Relaxed surfaces of Ru3Si7 (Im-3m)

Miller indices refer to the conventional cell with roughly a = 8.3 Å. A slab's termination, or an adsorbate's site, needn't be the most stable one. Unless it was free, the lattice is the bulk crystal's, which may come from another functional.

A (111) slab (30 Ru and 70 Si atoms), relaxed in PBEsol:
100
Lattice="11.7879 0 0 5.894 10.2087 0 0 0 26.3021" pbc="T T F"
Si 0 0 7.174
Ru 2.125 1.227 7.898
Ru 9.663 1.227 7.898
Ru 5.894 7.755 7.898
Si 4.344 0.638 8.397
Si 7.444 0.638 8.397
Si 2.725 3.443 8.397
Si 9.063 3.443 8.397
Si 4.275 6.128 8.397
Si 7.513 6.128 8.397
Si 11.788 4.248 8.566
Si 9.573 8.084 8.566
Si 14.003 8.084 8.566
Si 11.788 1.954 8.75
Si 7.586 9.232 8.75
Si 15.99 9.232 8.75
Ru 9.996 5.771 8.831
Ru 13.58 5.771 8.831
Ru 11.788 8.875 8.831
Si 5.894 3.403 9.843
Si 11.788 6.806 10.015
Ru 5.894 1.03 10.217
Ru 3.839 4.589 10.217
Ru 7.949 4.589 10.217
Si 1.968 1.136 10.299
Si 9.82 1.136 10.299
Si 5.894 7.936 10.299
Si 10.3 4.298 10.816
Si 13.276 4.298 10.816
Si 8.872 6.771 10.816
Si 14.704 6.771 10.816
Si 10.36 9.348 10.816
Si 13.216 9.348 10.816
Si 3.922 2.265 11.121
Si 7.866 2.265 11.121
Ru 11.788 2.318 11.135
Si 5.894 5.679 11.121
Ru 7.901 9.05 11.135
Ru 15.675 9.05 11.135
Si 0 0 11.902
Si 11.788 6.806 12.319
Si 5.894 1.139 12.687
Si 3.934 4.535 12.687
Si 7.854 4.535 12.687
Ru 11.788 4.457 12.765
Ru 9.754 7.98 12.765
Ru 13.822 7.98 12.765
Si 2.9 0 13.151
Si 8.888 0 13.151
Si 1.45 2.511 13.151
Si 10.338 2.511 13.151
Si 4.444 7.697 13.151
Si 7.344 7.697 13.151
Ru 3.86 2.229 13.537
Ru 7.928 2.229 13.537
Ru 5.894 5.751 13.537
Si 9.828 5.674 13.615
Si 13.748 5.674 13.615
Si 11.788 9.069 13.615
Si 5.894 3.403 13.983
Si 0 0 14.4
Ru 2.007 1.159 15.167
Ru 9.781 1.159 15.167
Si 11.788 4.529 15.181
Ru 5.894 7.891 15.167
Si 9.816 7.944 15.181
Si 13.759 7.944 15.181
Si 4.466 0.861 15.486
Si 7.322 0.861 15.486
Si 2.978 3.438 15.486
Si 8.81 3.438 15.486
Si 4.406 5.911 15.486
Si 7.382 5.911 15.486
Si 11.788 2.272 16.003
Si 7.862 9.073 16.003
Si 15.714 9.073 16.003
Ru 9.733 5.619 16.085
Ru 13.843 5.619 16.085
Ru 11.788 9.179 16.085
Si 5.894 3.403 16.287
Si 11.788 6.806 16.459
Ru 5.894 1.334 17.471
Ru 4.102 4.438 17.471
Ru 7.686 4.438 17.471
Si 1.692 0.977 17.552
Si 10.096 0.977 17.552
Si 5.894 8.254 17.552
Si 3.679 2.124 17.736
Si 8.109 2.124 17.736
Si 5.894 5.96 17.736
Si 10.169 4.081 17.905
Si 13.407 4.081 17.905
Si 8.619 6.766 17.905
Si 14.957 6.766 17.905
Si 10.238 9.571 17.905
Si 13.338 9.571 17.905
Ru 11.788 2.453 18.404
Ru 8.019 8.982 18.404
Ru 15.557 8.982 18.404
Si 0 0 19.128

A (211) slab (24 Ru and 56 Si atoms), relaxed in PBEsol:
80
Lattice="7.2186 0 0 0 11.7879 0 0 0 28.0315" pbc="T T F"
Si 0.661 2.219 7.732
Si 1.557 11.73 7.893
Si 3.787 4.226 8.186
Si 3.792 7.574 8.235
Ru 5.493 5.897 8.286
Ru 3.281 1.696 8.441
Si 5.578 2.141 8.524
Si 0.802 5.864 8.525
Ru 3.282 10.078 8.533
Si 5.573 9.677 8.948
Ru 6.437 0.039 9.368
Ru 1.723 3.774 9.359
Ru 1.74 7.934 9.4
Si 6.479 4.092 9.534
Si 6.551 7.635 9.539
Si 1.167 10.241 9.803
Si 4.059 0.035 9.913
Si 1.353 1.469 9.976
Si 3.64 2.909 10.588
Si 2.408 5.88 10.592
Si 4.82 5.897 10.591
Si 3.566 8.894 10.663
Si 6.02 1.469 11.431
Si 6.013 10.35 11.538
Ru 5.604 3.894 11.744
Si 0.831 3.966 11.689
Si 0.835 7.814 11.697
Ru 5.605 7.914 11.724
Ru 0.701 11.77 11.659
Si 3.094 11.781 12.036
Si 6.442 5.905 12.813
Si 1.6 1.974 12.889
Ru 4.054 2.034 12.86
Ru 1.652 5.894 12.904
Si 1.588 9.816 12.899
Ru 4.048 9.756 12.883
Si 3.624 4.44 13.169
Si 3.634 7.346 13.17
Si 4.789 0.006 14.028
Si 6.022 2.983 14.013
Si 6.009 8.805 14.019
Si 0.023 11.782 14.004
Si 1.178 4.442 14.862
Si 1.188 7.347 14.863
Ru 0.764 2.032 15.149
Si 3.224 1.972 15.132
Ru 3.161 5.894 15.127
Si 3.213 9.814 15.143
Si 5.589 5.883 15.218
Ru 0.759 9.753 15.172
Si 1.719 0.007 15.996
Ru 6.426 3.874 16.307
Si 3.978 3.974 16.335
Si 3.981 7.822 16.343
Ru 6.427 7.894 16.287
Ru 4.111 0.018 16.373
Si 6.018 1.438 16.494
Si 6.011 10.319 16.601
Si 1.246 2.894 17.369
Si 2.404 5.908 17.439
Si 7.211 5.891 17.441
Si 1.173 8.879 17.444
Si 3.46 10.319 18.056
Si 0.753 11.753 18.119
Si 3.645 1.547 18.228
Si 5.48 4.153 18.493
Si 5.552 7.696 18.498
Ru 3.072 3.854 18.631
Ru 3.09 8.014 18.673
Ru 5.594 11.749 18.663
Si 6.458 2.111 19.083
Ru 1.53 1.71 19.498
Si 4.01 5.924 19.506
Si 6.453 9.647 19.508
Ru 1.532 10.092 19.59
Ru 6.538 5.891 19.745
Si 1.02 4.214 19.797
Si 1.025 7.562 19.846
Si 3.255 0.058 20.138
Si 4.151 9.569 20.299

A (110) slab (24 Ru and 56 Si atoms), relaxed in PBEsol:
80
Lattice="8.3353 0 0 0 11.7879 0 0 0 26.2079" pbc="T T F"
Si 6.251 2.947 7.499
Si 6.251 8.841 7.499
Ru 4.272 2.065 8.165
Ru 8.231 3.829 8.165
Ru 8.231 7.959 8.165
Ru 4.272 9.723 8.165
Si 3.023 0 8.443
Si 5.484 0 8.382
Si 1.145 5.894 8.443
Si 7.019 5.894 8.382
Si 0.033 1.624 8.914
Si 4.135 4.27 8.914
Si 4.135 7.518 8.914
Si 0.033 10.164 8.914
Ru 1.372 0 10.132
Ru 7.036 0 10.134
Ru 2.795 5.894 10.132
Ru 5.467 5.894 10.134
Si 2.838 1.975 10.169
Si 5.558 1.953 10.204
Si 1.329 3.919 10.169
Si 6.945 3.941 10.204
Si 6.945 7.847 10.204
Si 1.329 7.869 10.169
Si 2.838 9.813 10.169
Si 5.558 9.835 10.204
Si 0.027 1.434 11.656
Si 4.141 4.46 11.656
Si 4.141 7.328 11.656
Si 0.027 10.354 11.656
Si 2.811 0 12.097
Si 5.55 0 12.098
Si 1.357 5.894 12.097
Si 6.953 5.894 12.098
Ru 4.172 2.013 12.166
Ru 8.331 3.881 12.166
Ru 8.331 7.907 12.166
Ru 4.172 9.775 12.166
Si 2.084 2.947 13.109
Si 6.251 2.947 13.099
Si 2.084 8.841 13.109
Si 6.251 8.841 13.099
Ru 0.005 2.013 14.042
Ru 4.163 3.881 14.042
Ru 4.163 7.907 14.042
Ru 0.005 9.775 14.042
Si 1.382 0 14.11
Si 6.979 0 14.111
Si 2.786 5.894 14.11
Si 5.524 5.894 14.111
Si 4.194 1.434 14.552
Si 8.309 4.46 14.552
Si 8.309 7.328 14.552
Si 4.194 10.354 14.552
Si 1.39 1.953 16.003
Si 7.006 1.975 16.039
Si 2.778 3.941 16.003
Si 5.497 3.919 16.039
Si 2.778 7.847 16.003
Si 5.497 7.869 16.039
Si 1.39 9.835 16.003
Si 7.006 9.813 16.039
Ru 2.868 0 16.074
Ru 5.54 0 16.076
Ru 1.3 5.894 16.074
Ru 6.963 5.894 16.076
Si 4.201 1.624 17.294
Si 8.302 4.27 17.294
Si 8.302 7.518 17.294
Si 4.201 10.164 17.294
Si 1.316 0 17.826
Si 7.19 0 17.765
Si 2.852 5.894 17.826
Si 5.313 5.894 17.765
Ru 0.105 2.065 18.043
Ru 4.063 3.829 18.043
Ru 4.063 7.959 18.043
Ru 0.105 9.723 18.043
Si 2.084 2.947 18.709
Si 2.084 8.841 18.709

A (321) slab (30 Ru and 70 Si atoms), relaxed in PBEsol:
100
Lattice="7.2186 0 0 -2.4062 18.0064 0 0 0 24.9079" pbc="T T F"
Ru 4.081 7.748 7.275
Si 1.842 7.499 7.459
Ru -1.255 13.04 7.53
Si -1.025 15.519 7.641
Si 0.96 13.559 7.708
Si 4.832 5.637 7.976
Si 3.233 9.815 7.97
Ru 1.263 11.308 8.016
Ru 0.701 17.101 7.989
Si 5.386 2.765 8.139
Si -1.035 10.774 8.147
Si 1.306 0.6 8.192
Si 3.215 17.037 8.242
Si -0.081 5.05 8.339
Si 3.676 12.44 8.384
Si 5.926 8.305 8.608
Ru 0.76 2.922 8.747
Ru 4.166 14.848 8.689
Si 3.069 2.979 8.817
Si 1.778 15.232 9.047
Ru 0.774 6.946 9.415
Si 4.016 0.732 9.547
Ru 6.45 0.868 9.47
Si 3.232 6.949 9.48
Si 1.106 9.412 9.584
Si -1.2 13.711 9.75
Ru 4.092 4.736 10.103
Ru 3.045 10.791 10.105
Si 1.667 4.763 10.168
Si 1.146 12.221 10.238
Si 0.001 16.711 10.279
Si 4.809 16.658 10.279
Si 6.174 3.165 10.382
Si 5.46 10.699 10.456
Si 6.014 6.154 10.749
Si 1.202 1.595 10.772
Ru -0.766 8.539 10.938
Si 3.999 8.658 10.952
Si 3.265 14.578 11
Ru 0.776 14.524 11.058
Si 5.63 0.385 11.714
Si 3.987 12.41 11.719
Ru 3.179 0.456 11.772
Si 3.605 2.924 11.833
Si 1.207 7.419 11.829
Ru -0.784 12.463 11.766
Ru 5.558 4.325 12.342
Si 3.595 5.791 12.335
Si 0.795 4.286 12.419
Si 2.441 10.314 12.421
Si -0.034 10.265 12.487
Si 1.611 16.293 12.489
Si -1.189 14.788 12.573
Ru 4.067 16.253 12.566
Ru 1.633 2.116 13.136
Ru 3.191 8.116 13.142
Si 1.199 13.16 13.079
Si -1.199 17.654 13.075
Si 6.401 2.187 13.194
Si 5.638 8.169 13.189
Si 6.36 6.001 13.908
Ru 1.63 6.054 13.85
Si -1.592 11.921 13.955
Ru 3.172 12.04 13.97
Si 3.61 0.977 14.135
Si 3.611 14.425 14.159
Si 4.165 9.88 14.452
Si 3.45 17.414 14.526
Si 2.405 3.868 14.629
Si 4.816 3.921 14.629
Si 1.26 8.358 14.67
Si 0.739 15.816 14.74
Ru -0.639 9.788 14.803
Ru -1.685 15.843 14.805
Si 3.606 6.868 15.158
Si 1.301 11.166 15.324
Ru 5.581 1.704 15.438
Si 0.796 1.841 15.361
Si -0.826 13.629 15.428
Ru 1.632 13.633 15.493
Si 0.628 5.347 15.861
Si -0.663 17.6 16.091
Ru 5.459 5.731 16.219
Ru 1.646 17.657 16.161
Si 3.699 12.273 16.3
Si 5.948 8.139 16.524
Si 2.487 15.529 16.568
Si 3.506 1.972 16.716
Si 6.41 3.542 16.666
Si 3.442 9.805 16.761
Si 4.239 17.814 16.769
Ru 1.705 3.478 16.919
Ru 1.143 9.271 16.892
Si -0.827 10.763 16.938
Si 4.792 14.942 16.932
Si 1.446 7.02 17.2
Si 3.432 5.06 17.267
Ru 3.661 7.538 17.378
Si 0.564 13.08 17.448
Ru -1.675 12.83 17.633
